Relaxed structures from a DFT study of an adlayer of N(CH3)2 on Si-terminated TiSi(210) (axes b < c < a)

They can include metastable forms and reference structures, such as a clean host or a free molecule. Learned potentials proposed many of the starting structures, and made any amorphous part.

A slab (C6H18N3Si32Ti32), relaxed in rev-vdW-DF2 with the first 36 atoms held:
91
Lattice="10.9641 0 0 -4.5495 8.8918 0 0 0 25" pbc="T T F"
Si -0.157 1.901 6
Si 4.657 3.206 6
Si -2.432 6.347 6
Si 2.382 7.652 6
Ti 2.087 3.151 6.142
Ti 6.984 4.295 6.142
Ti -0.188 7.597 6.142
Ti 4.709 8.741 6.142
Ti 1.447 0.019 6.636
Ti 6.344 1.162 6.636
Ti -0.828 4.465 6.636
Ti 4.069 5.608 6.636
Si 3.774 1.107 6.778
Si 8.588 2.413 6.778
Si 1.499 5.553 6.778
Si 6.313 6.859 6.778
Si 8.401 0.67 8.426
Si 2.251 1.975 8.426
Si 6.126 5.116 8.426
Si -0.024 6.421 8.426
Ti -0.319 1.92 8.568
Ti 4.578 3.064 8.568
Ti -2.594 6.366 8.568
Ti 2.303 7.51 8.568
Ti 7.73 3.234 9.062
Ti 1.663 4.377 9.062
Ti 5.455 7.68 9.062
Ti -0.612 8.823 9.062
Si 6.182 1.181 9.204
Si -0.907 4.322 9.204
Si 3.907 5.627 9.204
Si -3.182 8.768 9.204
Si -0.155 0.744 10.852
Si 3.72 3.885 10.852
Si -2.43 5.19 10.852
Si 1.445 8.331 10.852
Ti 8.234 0.679 11.007
Ti 2.167 1.838 11.04
Ti 5.963 5.137 11.018
Ti -0.112 6.285 11.029
Ti 5.339 1.997 11.54
Ti -0.719 3.149 11.503
Ti 3.049 6.462 11.488
Ti -3.011 7.587 11.499
Si 7.652 3.107 11.615
Si 5.355 7.574 11.604
Si 1.516 4.389 11.701
Si -0.765 8.825 11.695
Ti -0.197 0.597 13.343
Ti -2.461 5.041 13.332
Ti 1.322 8.345 13.338
Ti 3.615 3.928 13.359
Si 6.186 3.948 13.389
Si 1.336 2.7 13.497
Si -0.956 7.141 13.492
Si 3.911 8.371 13.47
Ti 5.58 6.342 13.741
Ti 7.839 1.899 13.838
Ti 2.942 0.789 14.147
Si -0.93 3.067 14.148
Si 2.994 6.282 14.12
Si -3.219 7.53 14.145
Ti 0.63 5.242 14.165
Si 5.219 1.909 14.253
N 6.52 1.804 15.613
H 1.614 8.571 15.709
N 2.862 0.885 16.089
H 6.676 3.871 16.09
H -1.779 5.254 16.132
N 0.347 5.335 16.111
H 2.456 2.95 16.219
C 6.465 0.527 16.354
H -1.061 7.787 16.402
C 6.652 2.9 16.599
H 2.387 5.566 16.654
H 7.456 0.28 16.772
C -0.919 5.129 16.805
C 2.505 2.061 16.861
C -1.539 8.613 16.944
C 1.395 5.484 17.115
H 5.727 0.584 17.174
H 7.592 2.778 17.163
H -0.97 4.106 17.235
H 1.512 1.933 17.34
H 5.805 2.885 17.309
H -2.525 8.26 17.312
H -1.033 5.846 17.642
H 3.243 2.246 17.67
H 1.217 6.389 17.733
H 1.403 4.618 17.808
H -0.919 8.85 17.833

A slab (C6H18N3Si32Ti32), relaxed in rev-vdW-DF2 with the first 36 atoms held:
91
Lattice="10.9641 0 0 -4.5495 8.8918 0 0 0 25" pbc="T T F"
Si -0.157 1.901 6
Si 4.657 3.206 6
Si -2.432 6.347 6
Si 2.382 7.652 6
Ti 2.087 3.151 6.142
Ti 6.984 4.295 6.142
Ti -0.188 7.597 6.142
Ti 4.709 8.741 6.142
Ti 1.447 0.019 6.636
Ti 6.344 1.162 6.636
Ti -0.828 4.465 6.636
Ti 4.069 5.608 6.636
Si 3.774 1.107 6.778
Si 8.588 2.413 6.778
Si 1.499 5.553 6.778
Si 6.313 6.859 6.778
Si 8.401 0.67 8.426
Si 2.251 1.975 8.426
Si 6.126 5.116 8.426
Si -0.024 6.421 8.426
Ti -0.319 1.92 8.568
Ti 4.578 3.064 8.568
Ti -2.594 6.366 8.568
Ti 2.303 7.51 8.568
Ti 7.73 3.234 9.062
Ti 1.663 4.377 9.062
Ti 5.455 7.68 9.062
Ti -0.612 8.823 9.062
Si 6.182 1.181 9.204
Si -0.907 4.322 9.204
Si 3.907 5.627 9.204
Si -3.182 8.768 9.204
Si -0.155 0.744 10.852
Si 3.72 3.885 10.852
Si -2.43 5.19 10.852
Si 1.445 8.331 10.852
Ti 8.236 0.693 11.026
Ti 2.165 1.825 11.015
Ti 5.958 5.126 11.007
Ti -0.108 6.284 11.04
Ti 5.323 2.01 11.489
Ti 3.062 6.438 11.548
Ti -3.009 7.593 11.49
Si 7.628 3.129 11.615
Ti -0.74 3.155 11.554
Si 1.516 4.363 11.643
Si 5.361 7.559 11.622
Si -0.763 8.823 11.691
Ti -0.215 0.595 13.344
Ti 3.577 3.896 13.33
Ti -2.51 5.056 13.322
Si 1.331 2.647 13.419
Ti 1.317 8.34 13.367
Si 3.877 8.389 13.399
Si 6.162 3.924 13.471
Si -0.96 7.132 13.49
Ti 7.844 1.911 13.766
Ti 0.636 5.2 13.869
Ti 5.532 6.343 13.851
Ti 2.917 0.752 14.14
Si 5.266 1.825 14.122
Si -3.245 7.523 14.107
Si -0.928 3.09 14.307
Si 2.903 6.304 14.304
N 4.262 6.289 15.649
N -0.212 4.242 15.656
H 4.034 4.158 15.805
H -2.1 5.267 15.761
N 2.757 0.592 16.096
H 1.56 3.162 16.138
H 4.338 8.374 16.07
H 0.656 0.803 16.277
H 4.836 0.339 16.437
C -1.282 4.921 16.414
C 4.271 5.036 16.431
C 0.76 3.723 16.638
C 4.357 7.415 16.602
C 1.528 0.479 16.862
H 5.271 4.863 16.866
H -0.876 5.813 16.922
C 3.88 0.278 16.97
H -1.717 4.24 17.172
H 1.209 4.568 17.187
H 3.528 5.08 17.25
H 5.306 7.348 17.162
H -3.197 8.317 17.172
H 3.516 7.384 17.321
H 0.255 3.063 17.368
H -0.768 8.144 17.384
H 3.912 0.976 17.833
H 1.581 1.09 17.786

A slab (C8H24N4Si32Ti32), relaxed in rev-vdW-DF2 with the first 36 atoms held:
100
Lattice="10.9641 0 0 -4.5495 8.8918 0 0 0 25" pbc="T T F"
Si -0.157 1.901 6
Si 4.657 3.206 6
Si -2.432 6.347 6
Si 2.382 7.652 6
Ti 2.087 3.151 6.142
Ti 6.984 4.295 6.142
Ti -0.188 7.597 6.142
Ti 4.709 8.741 6.142
Ti 1.447 0.019 6.636
Ti 6.344 1.162 6.636
Ti -0.828 4.465 6.636
Ti 4.069 5.608 6.636
Si 3.774 1.107 6.778
Si 8.588 2.413 6.778
Si 1.499 5.553 6.778
Si 6.313 6.859 6.778
Si 8.401 0.67 8.426
Si 2.251 1.975 8.426
Si 6.126 5.116 8.426
Si -0.024 6.421 8.426
Ti -0.319 1.92 8.568
Ti 4.578 3.064 8.568
Ti -2.594 6.366 8.568
Ti 2.303 7.51 8.568
Ti 7.73 3.234 9.062
Ti 1.663 4.377 9.062
Ti 5.455 7.68 9.062
Ti -0.612 8.823 9.062
Si 6.182 1.181 9.204
Si -0.907 4.322 9.204
Si 3.907 5.627 9.204
Si -3.182 8.768 9.204
Si -0.155 0.744 10.852
Si 3.72 3.885 10.852
Si -2.43 5.19 10.852
Si 1.445 8.331 10.852
Ti 8.243 0.673 11.033
Ti 2.161 1.839 11.002
Ti 5.967 5.117 11.019
Ti -0.116 6.296 11.025
Ti 5.337 2.022 11.474
Ti 3.066 6.463 11.506
Ti -3 7.594 11.478
Ti -0.724 3.156 11.555
Si 1.519 4.386 11.621
Si 7.659 3.101 11.678
Si 5.38 7.547 11.694
Si -0.765 8.842 11.679
Ti 3.598 3.97 13.337
Ti -2.474 5.076 13.321
Ti 1.315 8.377 13.34
Ti -0.174 0.616 13.356
Si 1.374 2.684 13.416
Si 6.193 3.927 13.459
Si -0.955 7.16 13.465
Si 3.913 8.388 13.493
Ti 0.644 5.247 13.823
Ti 2.928 0.763 14.142
Si 5.204 1.888 14.068
Ti 7.87 1.919 14.141
Ti 5.517 6.281 14.144
Si 2.865 6.356 14.149
Si -3.234 7.556 14.067
Si -0.846 3.105 14.263
N -0.242 4.301 15.599
H -2.244 5.11 15.663
H 3.993 4.2 15.999
N 2.941 0.606 16.1
N 7.938 1.76 16.085
H 1.589 3.367 16.135
N 5.369 5.824 16.056
H 9.342 0.193 16.223
H 4.995 0.114 16.287
C -1.344 4.987 16.299
H 0.876 0.959 16.4
H 6.68 3.432 16.373
C 0.756 3.902 16.61
H -1.031 5.994 16.623
H 6.879 7.182 16.634
C 4.425 4.928 16.705
C 4.089 0.214 16.899
C 8.698 0.806 16.867
C 7.119 2.6 16.941
C 1.786 0.73 16.971
H 1.156 4.801 17.107
C 6.141 6.509 17.085
H -1.664 4.405 17.181
H 3.586 5.495 17.16
H 8.02 0.121 17.42
H 6.294 2.02 17.401
H 0.292 3.252 17.374
H -0.646 8.134 17.403
H 4.915 4.351 17.515
H -2.931 8.686 17.542
H 9.332 1.32 17.622
H 4.286 0.959 17.699
H 1.943 1.534 17.719
H 6.676 5.779 17.729
H 5.485 7.108 17.75
H 7.72 3.026 17.771

A slab (C8H24N4Si32Ti32), relaxed in rev-vdW-DF2 with the first 36 atoms held:
100
Lattice="10.9641 0 0 -4.5495 8.8918 0 0 0 25" pbc="T T F"
Si -0.157 1.901 6
Si 4.657 3.206 6
Si -2.432 6.347 6
Si 2.382 7.652 6
Ti 2.087 3.151 6.142
Ti 6.984 4.295 6.142
Ti -0.188 7.597 6.142
Ti 4.709 8.741 6.142
Ti 1.447 0.019 6.636
Ti 6.344 1.162 6.636
Ti -0.828 4.465 6.636
Ti 4.069 5.608 6.636
Si 3.774 1.107 6.778
Si 8.588 2.413 6.778
Si 1.499 5.553 6.778
Si 6.313 6.859 6.778
Si 8.401 0.67 8.426
Si 2.251 1.975 8.426
Si 6.126 5.116 8.426
Si -0.024 6.421 8.426
Ti -0.319 1.92 8.568
Ti 4.578 3.064 8.568
Ti -2.594 6.366 8.568
Ti 2.303 7.51 8.568
Ti 7.73 3.234 9.062
Ti 1.663 4.377 9.062
Ti 5.455 7.68 9.062
Ti -0.612 8.823 9.062
Si 6.182 1.181 9.204
Si -0.907 4.322 9.204
Si 3.907 5.627 9.204
Si -3.182 8.768 9.204
Si -0.155 0.744 10.852
Si 3.72 3.885 10.852
Si -2.43 5.19 10.852
Si 1.445 8.331 10.852
Ti 8.246 0.66 11.024
Ti 2.156 1.856 11.015
Ti 5.972 5.105 11.02
Ti -0.123 6.304 11.026
Ti 5.35 2.026 11.485
Ti -0.711 3.153 11.471
Ti 3.076 6.464 11.478
Ti -2.987 7.6 11.482
Si 7.67 3.096 11.694
Si 1.513 4.414 11.687
Si 5.392 7.538 11.681
Si -0.758 8.862 11.695
Ti -0.184 0.619 13.338
Ti 3.606 3.932 13.34
Ti -2.454 5.074 13.345
Ti 1.335 8.384 13.347
Si 1.32 2.733 13.459
Si 6.202 3.924 13.496
Si -0.953 7.19 13.488
Si 3.923 8.355 13.473
Ti 7.822 1.831 14.133
Si 5.199 1.871 14.087
Si -0.937 3.105 14.055
Ti 0.574 5.256 14.139
Si 2.898 6.308 14.076
Ti 5.538 6.312 14.139
Si -3.203 7.559 14.083
Ti 2.865 0.835 14.186
N 7.875 1.314 16.03
H -1.915 5.038 16.022
H 1.739 8.795 15.986
N 2.595 1.129 16.073
H 4.316 4.21 16.073
N 0.178 5.43 16.06
N 5.469 5.989 16.067
H -0.607 8.394 16.244
H 1.282 2.763 16.289
H 9.508 2.544 16.585
H 2.178 5.843 16.633
H 6.445 7.805 16.556
C 7.072 0.28 16.659
C 4.934 4.822 16.748
C -1.116 5.338 16.718
C 3.377 0.208 16.878
C 1.857 2.055 16.901
C 8.824 1.809 17.021
C 6.059 6.898 17.039
H 3.155 8.309 16.955
H 5.752 4.172 17.126
C 1.181 5.735 17.076
H -1.407 6.312 17.158
H 9.427 0.976 17.439
H 4.106 0.751 17.514
H -1.089 4.602 17.547
H -1.829 8.5 17.541
H 6.576 0.664 17.576
H 1.155 1.516 17.571
H 2.547 2.634 17.551
H 4.311 5.117 17.618
H 6.896 6.413 17.585
H 0.931 6.675 17.611
H 1.224 4.931 17.839
H 5.307 7.201 17.796
H 8.289 2.284 17.869

A slab (C8H24N4Si32Ti32), relaxed in rev-vdW-DF2 with the first 36 atoms held:
100
Lattice="10.9641 0 0 -4.5495 8.8918 0 0 0 25" pbc="T T F"
Si -0.157 1.901 6
Si 4.657 3.206 6
Si -2.432 6.347 6
Si 2.382 7.652 6
Ti 2.087 3.151 6.142
Ti 6.984 4.295 6.142
Ti -0.188 7.597 6.142
Ti 4.709 8.741 6.142
Ti 1.447 0.019 6.636
Ti 6.344 1.162 6.636
Ti -0.828 4.465 6.636
Ti 4.069 5.608 6.636
Si 3.774 1.107 6.778
Si 8.588 2.413 6.778
Si 1.499 5.553 6.778
Si 6.313 6.859 6.778
Si 8.401 0.67 8.426
Si 2.251 1.975 8.426
Si 6.126 5.116 8.426
Si -0.024 6.421 8.426
Ti -0.319 1.92 8.568
Ti 4.578 3.064 8.568
Ti -2.594 6.366 8.568
Ti 2.303 7.51 8.568
Ti 7.73 3.234 9.062
Ti 1.663 4.377 9.062
Ti 5.455 7.68 9.062
Ti -0.612 8.823 9.062
Si 6.182 1.181 9.204
Si -0.907 4.322 9.204
Si 3.907 5.627 9.204
Si -3.182 8.768 9.204
Si -0.155 0.744 10.852
Si 3.72 3.885 10.852
Si -2.43 5.19 10.852
Si 1.445 8.331 10.852
Ti 8.245 0.668 11.015
Ti 2.156 1.852 11.016
Ti 5.97 5.114 11.015
Ti -0.119 6.298 11.016
Ti 5.347 2.026 11.484
Ti -0.712 3.149 11.485
Ti 3.072 6.472 11.485
Ti -2.987 7.595 11.484
Si 7.665 3.104 11.695
Si 1.517 4.401 11.68
Si 5.391 7.55 11.695
Si -0.757 8.847 11.68
Ti -0.187 0.643 13.34
Ti 3.597 3.953 13.347
Ti -2.462 5.089 13.34
Ti 1.323 8.399 13.347
Si 1.338 2.719 13.477
Si 6.193 3.932 13.482
Si -0.936 7.165 13.478
Si 3.918 8.378 13.482
Ti 2.904 0.789 14.118
Si 5.188 1.887 14.076
Si -0.925 3.117 14.087
Ti 0.631 5.235 14.119
Si 2.916 6.333 14.077
Si -3.2 7.563 14.084
Ti 7.823 1.877 14.152
Ti 5.55 6.323 14.152
N 2.768 0.688 16.06
N 7.835 1.733 16.099
N 0.51 5.131 16.061
N 5.575 6.173 16.099
H 9.652 0.638 16.16
H 0.805 1.44 16.226
H 7.405 5.102 16.156
H -1.448 5.893 16.235
H 2.462 4.359 16.35
H 0.173 8.818 16.358
H 5.99 2.661 16.578
H 3.715 7.065 16.588
C 1.562 0.925 16.83
C 8.984 1.208 16.82
C -0.691 5.376 16.837
C 6.738 5.671 16.816
C 3.819 0.185 16.927
C 1.562 4.621 16.923
C 6.852 2.188 17.066
C 4.589 6.61 17.072
H -1.127 4.424 17.21
H -3.421 8.863 17.2
H 9.571 2.026 17.29
H 7.32 6.503 17.268
H 1.218 3.717 17.462
H -1.072 8.172 17.466
H 8.651 0.531 17.63
H 6.422 5.001 17.638
H 4.089 0.942 17.691
H 6.49 1.342 17.684
H 1.783 1.554 17.716
H 1.838 5.375 17.688
H 4.247 5.757 17.692
H -0.462 6.005 17.721
H 7.304 2.924 17.762
H 5.03 7.355 17.764

A slab (C10H30N5Si32Ti32), relaxed in rev-vdW-DF2 with the first 36 atoms held:
109
Lattice="10.9641 0 0 -4.5495 8.8918 0 0 0 25" pbc="T T F"
Si -0.157 1.901 6
Si 4.657 3.206 6
Si -2.432 6.347 6
Si 2.382 7.652 6
Ti 2.087 3.151 6.142
Ti 6.984 4.295 6.142
Ti -0.188 7.597 6.142
Ti 4.709 8.741 6.142
Ti 1.447 0.019 6.636
Ti 6.344 1.162 6.636
Ti -0.828 4.465 6.636
Ti 4.069 5.608 6.636
Si 3.774 1.107 6.778
Si 8.588 2.413 6.778
Si 1.499 5.553 6.778
Si 6.313 6.859 6.778
Si 8.401 0.67 8.426
Si 2.251 1.975 8.426
Si 6.126 5.116 8.426
Si -0.024 6.421 8.426
Ti -0.319 1.92 8.568
Ti 4.578 3.064 8.568
Ti -2.594 6.366 8.568
Ti 2.303 7.51 8.568
Ti 7.73 3.234 9.062
Ti 1.663 4.377 9.062
Ti 5.455 7.68 9.062
Ti -0.612 8.823 9.062
Si 6.182 1.181 9.204
Si -0.907 4.322 9.204
Si 3.907 5.627 9.204
Si -3.182 8.768 9.204
Si -0.155 0.744 10.852
Si 3.72 3.885 10.852
Si -2.43 5.19 10.852
Si 1.445 8.331 10.852
Ti 8.246 0.667 11.036
Ti 2.165 1.842 11.004
Ti 5.972 5.117 11.015
Ti -0.106 6.291 11.015
Ti 5.338 2.024 11.48
Ti -0.721 3.155 11.521
Ti 3.041 6.466 11.515
Ti -2.985 7.595 11.477
Si 7.667 3.098 11.681
Si 1.514 4.394 11.671
Si 5.381 7.537 11.704
Si -0.751 8.849 11.682
Ti -0.17 0.616 13.348
Ti 3.632 3.89 13.322
Ti -2.458 5.085 13.316
Ti 1.334 8.414 13.32
Si 1.37 2.678 13.429
Si -0.911 7.141 13.435
Si 6.219 3.939 13.46
Si 3.941 8.384 13.487
Ti 0.728 5.208 14.033
Si 5.245 1.896 14.081
Ti 7.868 1.877 14.13
Si -3.147 7.616 14.055
Ti 2.959 0.804 14.151
Si -0.898 3.125 14.191
Si 3.063 6.243 14.159
Ti 5.655 6.335 14.179
H 0.693 8.129 15.284
N 1.925 6.373 15.617
N -0.317 4.094 15.679
H -2.039 5.389 15.668
H 10.059 0.702 15.993
C 1.465 7.718 15.982
N 3.036 0.832 16.139
N 8.105 1.514 16.067
H 5.17 4.058 16.143
N 5.812 6.064 16.128
H 2.296 8.424 16.102
H 1.136 2.647 16.202
H 3.495 2.88 16.323
C -1.398 4.818 16.368
H -1.907 7.683 16.51
C 9.165 0.706 16.637
H 2.869 4.765 16.618
H 6.648 7.941 16.622
H 6.251 2.282 16.696
C 0.403 3.3 16.69
C 5.62 4.801 16.809
C 2.51 5.777 16.829
H 4.293 8.543 16.753
C 3.407 1.982 16.944
H -2.043 4.12 16.93
H 0.897 7.67 16.926
C 7.146 1.817 17.115
H -0.968 5.554 17.072
C 6.386 6.987 17.087
C -1.715 8.616 17.051
H 6.596 4.413 17.154
H 3.361 6.385 17.185
H -0.307 2.673 17.252
H 0.912 3.952 17.412
H 4.373 1.815 17.462
H 7.304 6.555 17.537
H 9.461 1.064 17.645
H 1.753 5.739 17.631
H 6.836 0.902 17.664
H 2.656 2.175 17.738
H 4.985 4.908 17.715
H -0.826 8.47 17.702
H -2.565 8.812 17.737
H 7.581 2.498 17.876
H 5.686 7.179 17.928

A slab (C10H30N5Si32Ti32), relaxed in rev-vdW-DF2 with the first 36 atoms held:
109
Lattice="10.9641 0 0 -4.5495 8.8918 0 0 0 25" pbc="T T F"
Si -0.157 1.901 6
Si 4.657 3.206 6
Si -2.432 6.347 6
Si 2.382 7.652 6
Ti 2.087 3.151 6.142
Ti 6.984 4.295 6.142
Ti -0.188 7.597 6.142
Ti 4.709 8.741 6.142
Ti 1.447 0.019 6.636
Ti 6.344 1.162 6.636
Ti -0.828 4.465 6.636
Ti 4.069 5.608 6.636
Si 3.774 1.107 6.778
Si 8.588 2.413 6.778
Si 1.499 5.553 6.778
Si 6.313 6.859 6.778
Si 8.401 0.67 8.426
Si 2.251 1.975 8.426
Si 6.126 5.116 8.426
Si -0.024 6.421 8.426
Ti -0.319 1.92 8.568
Ti 4.578 3.064 8.568
Ti -2.594 6.366 8.568
Ti 2.303 7.51 8.568
Ti 7.73 3.234 9.062
Ti 1.663 4.377 9.062
Ti 5.455 7.68 9.062
Ti -0.612 8.823 9.062
Si 6.182 1.181 9.204
Si -0.907 4.322 9.204
Si 3.907 5.627 9.204
Si -3.182 8.768 9.204
Si -0.155 0.744 10.852
Si 3.72 3.885 10.852
Si -2.43 5.19 10.852
Si 1.445 8.331 10.852
Ti 8.248 0.673 11.014
Ti 2.156 1.853 11.032
Ti 5.966 5.119 11.006
Ti -0.115 6.303 11.024
Ti 5.347 2.018 11.521
Ti -0.729 3.133 11.537
Ti 3.072 6.464 11.478
Ti -2.991 7.593 11.464
Si 7.665 3.1 11.668
Si 1.502 4.41 11.708
Si 5.394 7.543 11.678
Si -0.761 8.862 11.686
Ti -0.152 0.595 13.304
Ti 3.616 3.956 13.349
Ti -2.453 5.096 13.335
Ti 1.351 8.368 13.314
Si 6.195 3.978 13.427
Si 3.927 8.402 13.433
Si 1.34 2.747 13.476
Si -0.927 7.206 13.468
Ti 7.886 1.966 14.002
Si -3.152 7.585 14.041
Si 2.969 6.33 14.071
Ti 2.92 0.891 14.187
Si 5.249 1.874 14.18
Si -0.896 3.255 14.234
Ti 0.64 5.345 14.173
Ti 5.597 6.353 14.153
H 0.211 0.757 15.294
N 9.508 2.13 15.616
N 6.377 1.795 15.67
H 1.48 8.556 15.691
H 9.668 0.025 16.023
C 10.284 0.932 15.955
N 2.684 1.441 16.051
H -1.851 5.488 16.081
N 0.257 5.707 16.093
H 1.882 3.385 16.152
H 6.24 3.832 16.245
N 5.665 6.269 16.151
C 6.455 0.472 16.323
H -0.959 8.46 16.347
H 3.926 5.093 16.441
H -3.504 7.339 16.49
H 7.496 0.19 16.551
H 2.222 6.259 16.613
C 6.044 2.837 16.665
H 8.46 3.61 16.709
C 2.232 2.581 16.813
C -1.032 5.765 16.757
C 3.118 0.376 16.931
H -0.161 1.075 16.92
H 4.976 2.773 16.928
C 9.11 2.751 16.886
C 4.642 5.693 17.012
C 6.669 6.825 17.046
C 1.263 6.045 17.088
H -1.236 6.782 17.132
H 5.878 0.46 17.262
H -0.962 3.078 17.448
H 8.575 2.012 17.504
H 1.398 2.305 17.495
H 3.034 2.982 17.466
H -2.276 8.835 17.505
H 6.627 2.711 17.588
H -1.058 5.11 17.649
H 4.09 6.489 17.555
H 3.863 0.734 17.671
H 7.136 6.029 17.666
H 0.955 6.935 17.677
H 5.095 5.048 17.794
H 1.409 5.22 17.818
H 6.214 7.547 17.759

A slab (C10H30N5Si32Ti32), relaxed in rev-vdW-DF2 with the first 36 atoms held:
109
Lattice="10.9641 0 0 -4.5495 8.8918 0 0 0 25" pbc="T T F"
Si -0.157 1.901 6
Si 4.657 3.206 6
Si -2.432 6.347 6
Si 2.382 7.652 6
Ti 2.087 3.151 6.142
Ti 6.984 4.295 6.142
Ti -0.188 7.597 6.142
Ti 4.709 8.741 6.142
Ti 1.447 0.019 6.636
Ti 6.344 1.162 6.636
Ti -0.828 4.465 6.636
Ti 4.069 5.608 6.636
Si 3.774 1.107 6.778
Si 8.588 2.413 6.778
Si 1.499 5.553 6.778
Si 6.313 6.859 6.778
Si 8.401 0.67 8.426
Si 2.251 1.975 8.426
Si 6.126 5.116 8.426
Si -0.024 6.421 8.426
Ti -0.319 1.92 8.568
Ti 4.578 3.064 8.568
Ti -2.594 6.366 8.568
Ti 2.303 7.51 8.568
Ti 7.73 3.234 9.062
Ti 1.663 4.377 9.062
Ti 5.455 7.68 9.062
Ti -0.612 8.823 9.062
Si 6.182 1.181 9.204
Si -0.907 4.322 9.204
Si 3.907 5.627 9.204
Si -3.182 8.768 9.204
Si -0.155 0.744 10.852
Si 3.72 3.885 10.852
Si -2.43 5.19 10.852
Si 1.445 8.331 10.852
Ti 8.242 0.685 11.04
Ti 2.169 1.827 10.993
Ti 5.969 5.133 11.046
Ti -0.116 6.287 11.011
Ti 5.315 2.014 11.511
Ti -0.735 3.147 11.52
Ti 3.057 6.462 11.484
Ti -3.006 7.599 11.509
Si 1.515 4.373 11.597
Si 7.636 3.116 11.706
Si 5.368 7.555 11.717
Si -0.77 8.834 11.653
Ti 3.598 3.959 13.307
Ti -2.465 5.079 13.335
Ti 1.317 8.345 13.316
Ti -0.225 0.65 13.354
Si 1.396 2.658 13.351
Si -0.933 7.125 13.41
Si 6.192 4.006 13.542
Si 3.888 8.405 13.511
Ti 0.664 5.226 13.802
Ti 2.995 0.768 14.012
Si 5.252 1.912 14.145
Ti 7.903 1.956 14.1
Si 2.859 6.32 14.088
Si -0.833 3.151 14.225
Ti 5.469 6.362 14.222
Si -3.22 7.542 14.166
H 0.151 0.992 15.549
N -0.045 4.176 15.614
N -2.664 8.61 15.628
N 4.501 1.301 15.711
H 0.742 8.199 15.716
H 1.672 2.999 15.908
H -1.863 5.233 15.92
N 7.913 1.946 16.083
C 0.706 0.328 16.248
H 3.789 3.226 16.229
N 5.196 6.343 16.206
C 5.327 0.235 16.327
H 9.134 0.252 16.309
H -1.047 7.446 16.288
H 6.375 0.546 16.395
H 6.501 3.473 16.354
C 1.016 3.655 16.483
C -1.004 4.848 16.491
H 3.219 7.093 16.457
H 7.134 5.596 16.586
H 6.43 8.451 16.624
C 3.972 2.25 16.705
C -1.93 7.932 16.701
C 8.719 1.069 16.905
C 7.187 2.852 16.938
H 1.623 4.489 16.88
H -0.51 5.692 17
C 4.017 6.592 17.02
H 1.012 0.979 17.083
H 3.026 1.887 17.138
C 6.223 5.88 17.123
H -2.555 7.176 17.197
H 0.584 3.1 17.338
H -1.366 4.155 17.271
H 0.406 8.864 17.328
H 9.548 1.62 17.402
H 3.607 5.64 17.423
H 4.679 2.406 17.533
H 7.859 3.516 17.513
H -1.625 8.661 17.468
H 8.108 0.626 17.72
H 6.611 2.288 17.702
H 5.871 5.005 17.706
H 6.475 6.661 17.874
H 4.269 7.224 17.898

A slab (C10H30N5Si32Ti32), relaxed in rev-vdW-DF2 with the first 36 atoms held:
109
Lattice="10.9641 0 0 -4.5495 8.8918 0 0 0 25" pbc="T T F"
Si -0.157 1.901 6
Si 4.657 3.206 6
Si -2.432 6.347 6
Si 2.382 7.652 6
Ti 2.087 3.151 6.142
Ti 6.984 4.295 6.142
Ti -0.188 7.597 6.142
Ti 4.709 8.741 6.142
Ti 1.447 0.019 6.636
Ti 6.344 1.162 6.636
Ti -0.828 4.465 6.636
Ti 4.069 5.608 6.636
Si 3.774 1.107 6.778
Si 8.588 2.413 6.778
Si 1.499 5.553 6.778
Si 6.313 6.859 6.778
Si 8.401 0.67 8.426
Si 2.251 1.975 8.426
Si 6.126 5.116 8.426
Si -0.024 6.421 8.426
Ti -0.319 1.92 8.568
Ti 4.578 3.064 8.568
Ti -2.594 6.366 8.568
Ti 2.303 7.51 8.568
Ti 7.73 3.234 9.062
Ti 1.663 4.377 9.062
Ti 5.455 7.68 9.062
Ti -0.612 8.823 9.062
Si 6.182 1.181 9.204
Si -0.907 4.322 9.204
Si 3.907 5.627 9.204
Si -3.182 8.768 9.204
Si -0.155 0.744 10.852
Si 3.72 3.885 10.852
Si -2.43 5.19 10.852
Si 1.445 8.331 10.852
Ti 8.254 0.672 11.002
Ti 2.155 1.857 11.036
Ti 5.97 5.103 11.019
Ti -0.126 6.31 11.021
Ti -0.71 3.154 11.418
Ti 3.069 6.461 11.449
Ti 5.354 2.003 11.538
Ti -2.984 7.592 11.458
Si 7.684 3.088 11.696
Si 1.511 4.41 11.683
Si 5.412 7.539 11.682
Si -0.775 8.853 11.683
Ti 3.605 3.918 13.345
Ti -2.525 5.16 13.314
Si 3.845 8.293 13.322
Ti 1.293 8.358 13.326
Si 6.196 3.944 13.425
Ti 10.613 0.676 13.526
Si 1.306 2.756 13.486
Si -0.994 7.217 13.497
Si -0.956 3.335 13.9
Si 2.923 6.272 14.04
Ti 2.898 0.868 14.128
Ti 7.991 1.83 14.072
Ti 0.591 5.327 14.138
Ti 5.555 6.284 14.145
Si -3.259 7.639 14.061
Si 5.217 1.936 14.218
N 9.577 1.066 15.498
N 6.421 1.628 15.628
H 1.579 8.385 15.609
H 3.931 8.148 15.878
H -0.124 2.759 15.982
N 2.795 1.095 16.08
H 2.769 3.206 16.128
N 0.296 5.492 16.095
N 5.691 5.896 16.095
H 6.711 3.653 16.16
H -1.684 4.737 16.213
C 6.053 0.366 16.294
C -0.611 1.892 16.445
H 3.762 5.079 16.364
H -3.266 6.471 16.391
C 4.611 8.849 16.372
H -1.652 7.926 16.513
C 6.637 2.671 16.645
H 2.146 6.41 16.561
H 5.024 0.412 16.67
H 5.494 8.282 16.706
C 2.793 2.348 16.813
H 0.183 1.277 16.904
C -0.898 5.154 16.854
C 4.598 5.469 16.95
C 6.828 6.145 16.965
C -1.866 8.878 17.013
H 6.735 0.154 17.127
C 1.262 6.004 17.058
H 7.565 2.465 17.206
H 8.671 0.355 17.282
H 9.708 2.259 17.269
H 5.799 2.7 17.365
H -1.296 6.047 17.373
H 1.911 2.423 17.482
H 3.689 2.435 17.462
H 7.101 5.237 17.543
H -2.881 8.821 17.456
H -0.665 4.416 17.649
H 4.228 6.314 17.573
H 4.927 4.684 17.66
H 0.809 6.804 17.681
H 6.594 6.926 17.721
H 1.59 5.205 17.757
H 3.392 0.099 17.861
